Relaxed crystal structures

Y2PtP2S (P4/nmm), relaxed in r2SCAN+rVV10:
{"group": "P4/nmm", "origin": 2, "cell": {"a": 3.863, "c": 15.874}, "sites": [["Y", "2c", 0.25, 0.25, 0.0962], ["Y", "2c", 0.25, 0.25, 0.7195], ["Pt", "2c", 0.25, 0.25, 0.4096], ["P", "2c", 0.25, 0.25, 0.2613], ["P", "2c", 0.25, 0.25, 0.5547], ["S", "2c", 0.25, 0.25, 0.9159]]}

Y2PtP2S (P4/nmm), relaxed in r2SCAN+rVV10:
{"group": "P4/nmm", "origin": 2, "cell": {"a": 3.977, "c": 15.131}, "sites": [["Pt", "2a", 0.75, 0.25, 0], ["P", "2c", 0.25, 0.25, 0.0878], ["P", "2c", 0.25, 0.25, 0.2299], ["Y", "2c", 0.25, 0.25, 0.8255], ["Y", "2c", 0.25, 0.25, 0.4118], ["S", "2c", 0.25, 0.25, 0.594]]}

YPt2P2 (I4/mmm), no spin, relaxed in r2SCAN+rVV10:
{"group": "I4/mmm", "cell": {"a": 4.204, "c": 9.441}, "sites": [["Y", "2a", 0, 0, 0], ["Pt", "4d", 0, 0.5, 0.25], ["P", "4e", 0, 0, 0.3838]]}

Y2PtP2S (R-3m), relaxed in r2SCAN+rVV10:
{"group": "R-3m", "cell": {"a": 3.765, "c": 28.233}, "sites": [["Y", "6c", 0, 0, 0.1069], ["Pt", "3a", 0, 0, 0], ["P", "6c", 0, 0, 0.2911], ["S", "3b", 0, 0, 0.5]]}

Y2PtP2S (Immm), no spin, relaxed in r2SCAN+rVV10:
{"group": "Immm", "cell": {"a": 10.456, "b": 3.833, "c": 6.182}, "sites": [["Pt", "2a", 0, 0, 0], ["S", "2c", 0.5, 0.5, 0], ["P", "4f", 0.1368, 0.5, 0], ["Y", "4e", 0.3192, 0, 0]]}

Y2PtP2S (C2/m), relaxed in r2SCAN+rVV10:
{"group": "C2/m", "cell": {"a": 14.589, "b": 3.956, "c": 10.31, "beta": 109.98}, "sites": [["Y", "4i", 0.8573, 0, 0.9595], ["Y", "4i", 0.4082, 0, 0.3252], ["P", "4i", 0.5008, 0, 0.1102], ["P", "4i", 0.0668, 0, 0.4681], ["S", "4i", 0.7742, 0, 0.1672], ["Pt", "4i", 0.0288, 0, 0.23]]}

Y2PtP2S (Pm), relaxed in r2SCAN+rVV10:
{"group": "Pm", "cell": {"a": 3.905, "b": 3.785, "c": 15.869, "beta": 91.77}, "sites": [["Y", "1a", 0, 0, 0], ["P", "1b", 0.5175, 0.5, 0.0705], ["Pt", "1b", 0.0302, 0.5, 0.1543], ["Y", "1a", 0.5376, 0, 0.2297], ["P", "1b", 0.0475, 0.5, 0.3023], ["Pt", "1b", 0.5667, 0.5, 0.3807], ["Y", "1a", 0.0056, 0, 0.4864], ["S", "1b", 0.4954, 0.5, 0.529], ["S", "1a", 0.0237, 0, 0.6643], ["Y", "1b", 0.5388, 0.5, 0.7159], ["P", "1b", 0.0951, 0.5, 0.8568], ["P", "1a", 0.4558, 0, 0.8615]]}

Y2PtP2S (Pm), relaxed in r2SCAN+rVV10:
{"group": "Pm", "cell": {"a": 3.937, "b": 3.777, "c": 93.78, "beta": 90.13}, "sites": [["Y", "1a", 0, 0, 0], ["P", "1b", 0.4955, 0.5, 0.0122], ["Pt", "1b", -0.0052, 0.5, 0.0261], ["Y", "1a", 0.497, 0, 0.0387], ["P", "1b", -0.0001, 0.5, 0.0513], ["Pt", "1b", 0.5003, 0.5, 0.065], ["Y", "1a", 0.0016, 0, 0.0781], ["P", "1b", 0.5029, 0.5, 0.0903], ["Pt", "1b", 0.0039, 0.5, 0.1042], ["Y", "1a", 0.5044, 0, 0.1173], ["P", "1b", 0.0048, 0.5, 0.1295], ["Pt", "1b", 0.5057, 0.5, 0.1433], ["Y", "1a", 0.0061, 0, 0.1564], ["P", "1b", 0.5066, 0.5, 0.1686], ["Pt", "1b", 0.0073, 0.5, 0.1825], ["Y", "1a", 0.5077, 0, 0.1956], ["P", "1b", 0.0084, 0.5, 0.2077], ["Pt", "1b", 0.5091, 0.5, 0.2216], ["Y", "1a", 0.0097, 0, 0.2347], ["P", "1b", 0.5098, 0.5, 0.2469], ["Pt", "1b", 0.0107, 0.5, 0.2608], ["Y", "1a", 0.5114, 0, 0.2738], ["P", "1b", 0.0112, 0.5, 0.2861], ["Pt", "1b", 0.5121, 0.5, 0.2999], ["Y", "1a", 0.0128, 0, 0.313], ["P", "1b", 0.5132, 0.5, 0.3252], ["Pt", "1b", 0.0137, 0.5, 0.3391], ["Y", "1a", 0.5146, 0, 0.3522], ["P", "1b", 0.0155, 0.5, 0.3644], ["Pt", "1b", 0.5159, 0.5, 0.3782], ["Y", "1a", 0.0172, 0, 0.3913], ["P", "1b", 0.5171, 0.5, 0.4035], ["Pt", "1b", 0.0184, 0.5, 0.4173], ["Y", "1a", 0.5189, 0, 0.4304], ["P", "1b", 0.0225, 0.5, 0.4425], ["Pt", "1b", 0.5332, 0.5, 0.4556], ["Y", "1a", -0.0433, 0, 0.4733], ["S", "1b", 0.437, 0.5, 0.4806], ["S", "1a", -0.0494, 0, 0.5034], ["Y", "1b", 0.4598, 0.5, 0.512], ["P", "1b", 0.0002, 0.5, 0.5359], ["P", "1a", 0.3609, 0, 0.5369], ["Y", "1a", 0.9053, 0, 0.5618], ["S", "1b", 0.4129, 0.5, 0.5691], ["S", "1a", 0.9145, 0, 0.5916], ["Y", "1b", 0.4082, 0.5, 0.5993], ["P", "1b", 0.8694, 0.5, 0.6238], ["P", "1a", 0.5072, 0, 0.625], ["Y", "1a", -0.0327, 0, 0.6497], ["S", "1b", 0.4609, 0.5, 0.6571], ["S", "1a", -0.038, 0, 0.6796], ["Y", "1b", 0.4691, 0.5, 0.6872], ["P", "1b", 0.0109, 0.5, 0.7118], ["P", "1a", 0.3729, 0, 0.713], ["Y", "1a", 0.9151, 0, 0.7376], ["S", "1b", 0.4223, 0.5, 0.7451], ["S", "1a", 0.9235, 0, 0.7676], ["Y", "1b", 0.4172, 0.5, 0.7752], ["P", "1b", 0.8776, 0.5, 0.7998], ["P", "1a", 0.5158, 0, 0.801], ["Y", "1a", -0.0236, 0, 0.8256], ["S", "1b", 0.4701, 0.5, 0.8331], ["S", "1a", -0.0287, 0, 0.8557], ["Y", "1b", 0.4785, 0.5, 0.8631], ["P", "1b", 0.0208, 0.5, 0.8878], ["P", "1a", 0.3831, 0, 0.889], ["Y", "1a", 0.9249, 0, 0.9135], ["S", "1b", 0.4318, 0.5, 0.9211], ["S", "1a", 0.9326, 0, 0.9437], ["Y", "1b", 0.4256, 0.5, 0.951], ["P", "1b", 0.8839, 0.5, 0.9758], ["P", "1a", 0.5269, 0, 0.9768]]}

Y2PtP2S (Cm), relaxed in r2SCAN+rVV10:
{"group": "Cm", "cell": {"a": 15.573, "b": 3.799, "c": 4.037, "beta": 92.03}, "sites": [["Y", "2a", 0, 0, 0], ["P", "2a", 0.454, 0, 0.4942], ["P", "2a", 0.5943, 0, 0.5167], ["Pt", "2a", 0.6588, 0, 0.0316], ["Y", "2a", 0.258, 0, 0.4823], ["S", "2a", 0.8097, 0, 0.9542]]}

Y2PtP2S (P-3), relaxed in r2SCAN+rVV10:
{"group": "P-3", "cell": {"a": 8.128, "c": 25.054}, "sites": [["Pt", "1a", 0, 0, 0], ["Pt", "3e", 0.5, 0, 0], ["P", "6g", 0.7659, 0.0256, 0.0545], ["P", "6g", 0.9074, 0.3148, 0.0796], ["P", "2d", "1/3", "2/3", 0.0221], ["P", "2d", "1/3", "2/3", 0.1079], ["Y", "2d", "2/3", "1/3", 0.1551], ["Y", "6g", 0.1636, 0.334, 0.1553], ["S", "2c", 0, 0, 0.2177], ["S", "6g", 0.5034, 0.0027, 0.2199], ["Y", "2d", "1/3", "2/3", 0.2854], ["Y", "6g", 0.8327, 0.6665, 0.2849], ["Pt", "2c", 0, 0, 0.3597], ["Pt", "6g", 0.5001, -0.0002, 0.3605], ["P", "2d", "2/3", "1/3", 0.3604], ["P", "6g", 0.1666, 0.3333, 0.36], ["Y", "2d", "1/3", "2/3", 0.4374], ["Y", "6g", 0.8338, 0.6675, 0.4372], ["S", "1b", 0, 0, 0.5], ["S", "3f", 0.5, 0, 0.5]]}

Y2PtPS (P63/mmc), no spin, relaxed in r2SCAN+rVV10:
{"group": "P6_3/mmc", "cell": {"a": 4.042, "c": 14.095}, "sites": [["S", "2a", 0, 0, 0], ["Y", "4f", "1/3", "2/3", 0.1138], ["Pt", "2b", 0, 0, 0.25], ["P", "2d", "1/3", "2/3", 0.75]]}

Y2PtP2S (P1), relaxed in r2SCAN+rVV10:
{"group": "P1", "cell": {"a": 5.453, "b": 5.504, "c": 46.874, "alpha": 89.33, "beta": 90.21, "gamma": 91.56}, "sites": [["Y", "1a", 0, 0, 0], ["Y", "1a", 0.5009, 0.5017, 0.0038], ["P", "1a", 0.503, -0.0035, 0.0253], ["P", "1a", 0.0031, 0.4969, 0.0258], ["Pt", "1a", 0.2484, 0.2361, 0.0534], ["Pt", "1a", 0.7595, 0.7505, 0.0536], ["Y", "1a", 0.2577, 0.7374, 0.0788], ["Y", "1a", 0.751, 0.2447, 0.0787], ["P", "1a", 0.253, 0.2372, 0.1037], ["P", "1a", 0.755, 0.7401, 0.1038], ["Pt", "1a", 0.5053, -0.0134, 0.1312], ["Pt", "1a", 0.0056, 0.486, 0.1311], ["Y", "1a", 0.0059, -0.0163, 0.1573], ["Y", "1a", 0.5059, 0.4839, 0.1573], ["P", "1a", 0.5063, -0.0182, 0.1817], ["P", "1a", 0.0064, 0.4815, 0.1816], ["Pt", "1a", 0.257, 0.2293, 0.2094], ["Pt", "1a", 0.7572, 0.729, 0.2094], ["Y", "1a", 0.258, 0.7264, 0.2356], ["Y", "1a", 0.758, 0.2263, 0.2357], ["P", "1a", 0.2586, 0.2241, 0.2599], ["P", "1a", 0.7587, 0.724, 0.2599], ["Pt", "1a", 0.5091, 0.9715, 0.2876], ["Pt", "1a", 0.0092, 0.4715, 0.2876], ["Y", "1a", 0.0104, 0.9684, 0.3136], ["Y", "1a", 0.5105, 0.4684, 0.3136], ["P", "1a", 0.5104, 0.9667, 0.3379], ["P", "1a", 0.0107, 0.4669, 0.338], ["Pt", "1a", 0.2615, 0.2136, 0.3657], ["Pt", "1a", 0.7612, 0.7138, 0.3657], ["Y", "1a", 0.2623, 0.7112, 0.3919], ["Y", "1a", 0.7626, 0.2114, 0.3918], ["P", "1a", 0.2655, 0.2069, 0.4158], ["P", "1a", 0.7641, 0.7081, 0.4158], ["Pt", "1a", 0.5214, 0.9506, 0.4425], ["Pt", "1a", 0.0197, 0.4484, 0.4421], ["Y", "1a", 0.9842, -0.0102, 0.4777], ["Y", "1a", 0.4836, 0.4884, 0.4771], ["S", "1a", 0.4748, -0.001, 0.4925], ["S", "1a", 0.9745, 0.5002, 0.4918], ["S", "1a", 0.9813, -0.0118, 0.5382], ["S", "1a", 0.4812, 0.4867, 0.5372], ["Y", "1a", 0.4826, -0.0204, 0.5561], ["Y", "1a", -0.0178, 0.4807, 0.5526], ["P", "1a", 0.2723, 0.2841, 0.6041], ["P", "1a", 0.6891, 0.2854, 0.6041], ["P", "1a", 0.7795, 0.6946, 0.6026], ["P", "1a", 0.1966, 0.6951, 0.6026], ["Y", "1a", -0.0136, 0.9988, 0.6521], ["Y", "1a", 0.4867, 0.4972, 0.6554], ["S", "1a", 0.487, -0.0094, 0.6671], ["S", "1a", -0.0129, 0.4914, 0.6695], ["S", "1a", -0.0116, -0.0156, 0.7124], ["S", "1a", 0.4887, 0.4859, 0.7147], ["Y", "1a", 0.4886, -0.0206, 0.7266], ["Y", "1a", -0.0108, 0.4784, 0.73], ["P", "1a", 0.7803, 0.7867, 0.7799], ["P", "1a", 0.196, 0.7869, 0.7798], ["P", "1a", 0.2877, 0.1861, 0.7778], ["P", "1a", 0.7034, 0.1862, 0.7777], ["Y", "1a", -0.0049, -0.007, 0.8312], ["Y", "1a", 0.4945, 0.4943, 0.8278], ["S", "1a", 0.4952, -0.0117, 0.8451], ["S", "1a", -0.005, 0.4866, 0.8428], ["S", "1a", -0.0034, -0.0181, 0.8905], ["S", "1a", 0.4967, 0.4814, 0.8881], ["Y", "1a", 0.4971, -0.0257, 0.9056], ["Y", "1a", -0.0032, 0.4753, 0.9023], ["P", "1a", 0.2898, 0.2806, 0.955], ["P", "1a", 0.7081, 0.2779, 0.9548], ["P", "1a", 0.7974, 0.6869, 0.9537], ["P", "1a", 0.2131, 0.6901, 0.953]]}

Y2PtP2S (P1), relaxed in r2SCAN+rVV10:
{"group": "P1", "cell": {"a": 6.857, "b": 6.819, "c": 19.51, "alpha": 89.93, "beta": 90.13, "gamma": 120.13}, "sites": [["Pt", "1a", 0, 0, 0.004], ["Pt", "1a", 0.3324, 0.6662, 0.0007], ["Pt", "1a", 0.6661, 0.3329, 0.0007], ["P", "1a", 0.3342, -0.0015, 0.0562], ["P", "1a", -0.0023, 0.3343, 0.0559], ["P", "1a", 0.6647, 0.6651, 0.0555], ["Y", "1a", 0.3377, 0.658, 0.1536], ["Y", "1a", 0.6636, 0.3421, 0.1539], ["S", "1a", 0.6499, 0.0061, 0.2282], ["S", "1a", 0.0118, 0.6477, 0.2292], ["S", "1a", 0.3168, 0.3142, 0.2263], ["Y", "1a", 0.3298, -0.0068, 0.3144], ["Y", "1a", -0.0163, 0.3105, 0.3143], ["S", "1a", 0.0188, 0.0055, 0.3919], ["S", "1a", 0.2959, 0.6453, 0.3911], ["S", "1a", 0.6594, 0.326, 0.3906], ["Y", "1a", 0.3353, 0.3383, 0.4754], ["Y", "1a", -0.0138, 0.6608, 0.4756], ["P", "1a", 0.3192, -0.0018, 0.5597], ["P", "1a", 0.0032, 0.3392, 0.5599], ["P", "1a", 0.6618, 0.6601, 0.5602], ["Y", "1a", -0.0082, 0.0007, 0.6377], ["Y", "1a", 0.334, 0.6722, 0.6373], ["Y", "1a", 0.6625, 0.3258, 0.6372], ["Pt", "1a", 0.33, -0.0007, 0.7539], ["Pt", "1a", -0.0026, 0.3327, 0.754], ["Pt", "1a", 0.664, 0.666, 0.7539], ["P", "1a", 0.6627, -0.0005, 0.7392], ["P", "1a", -0.0041, 0.6661, 0.7415], ["P", "1a", 0.3295, 0.333, 0.7414], ["Y", "1a", -0.0027, -0.0005, 0.8494], ["Y", "1a", 0.3321, 0.6669, 0.848], ["Y", "1a", 0.6643, 0.3318, 0.848], ["P", "1a", 0.6673, 0.0002, 0.9462], ["P", "1a", 0.0004, 0.6677, 0.9464], ["P", "1a", 0.3305, 0.3303, 0.9464]]}

Y2PtP2S (Pmm2), no spin, relaxed in r2SCAN+rVV10:
{"group": "Pmm2", "cell": {"a": 3.858, "b": 3.798, "c": 15.924}, "sites": [["Y", "1a", 0, 0, 0], ["P", "1d", 0.5, 0.5, 0.0732], ["Pt", "1b", 0, 0.5, 0.1568], ["Y", "1c", 0.5, 0, 0.2336], ["P", "1b", 0, 0.5, 0.3042], ["Pt", "1d", 0.5, 0.5, 0.3846], ["Y", "1a", 0, 0, 0.491], ["S", "1d", 0.5, 0.5, 0.5326], ["S", "1a", 0, 0, 0.6676], ["Y", "1d", 0.5, 0.5, 0.7228], ["P", "1b", 0, 0.5, 0.8627], ["P", "1c", 0.5, 0, 0.8621]]}

Y2PtP2S (Pm), relaxed in r2SCAN+rVV10:
{"group": "Pm", "cell": {"a": 3.86, "b": 3.811, "c": 16.017, "beta": 90.7}, "sites": [["Y", "1a", 0, 0, 0], ["S", "1b", 0.5192, 0.5, 0.0613], ["Pt", "1b", 0.0221, 0.5, 0.1586], ["Y", "1a", 0.5281, 0, 0.2382], ["P", "1b", 0.0327, 0.5, 0.3047], ["Pt", "1b", 0.5371, 0.5, 0.385], ["Y", "1a", 0.0418, 0, 0.5006], ["P", "1b", 0.5432, 0.5, 0.5304], ["S", "1a", 0.052, 0, 0.674], ["Y", "1b", 0.5624, 0.5, 0.7166], ["P", "1b", 0.1076, 0.5, 0.8603], ["P", "1a", 0.4674, 0, 0.8652]]}

Y2PtP2S (P21/m), relaxed in r2SCAN+rVV10:
{"group": "P2_1/m", "cell": {"a": 7.549, "b": 3.881, "c": 8.374, "beta": 102.52}, "sites": [["Y", "2e", 0.0667, 0.25, 0.2111], ["Y", "2e", 0.5974, 0.25, 0.3142], ["Pt", "2e", 0.6307, 0.25, 0.9919], ["P", "2e", 0.1298, 0.25, 0.6536], ["P", "2e", 0.2075, 0.25, 0.9247], ["S", "2e", 0.662, 0.25, 0.6615]]}

Y2PtP2S (P-1), relaxed in r2SCAN+rVV10:
{"group": "P-1", "cell": {"a": 4.003, "b": 9.064, "c": 13.773, "alpha": 104.89, "beta": 90.15, "gamma": 101.3}, "sites": [["Y", "2i", 0.0054, 0.0204, 0.1414], ["Y", "2i", 0.1912, 0.381, 0.0655], ["Y", "2i", 0.3032, 0.6673, 0.3174], ["Y", "2i", 0.3604, 0.7087, 0.6053], ["Pt", "2i", 0.0081, 0.0102, 0.6397], ["Pt", "2i", 0.3648, 0.7438, 0.1102], ["P", "2i", 0.197, 0.3899, 0.8542], ["P", "2i", 0.2597, 0.9259, 0.4896], ["P", "2i", 0.435, 0.8671, 0.9762], ["P", "2i", 0.4775, 0.9601, 0.2645], ["S", "2i", 0.1589, 0.3344, 0.2615], ["S", "2i", 0.2278, 0.3905, 0.5557]]}
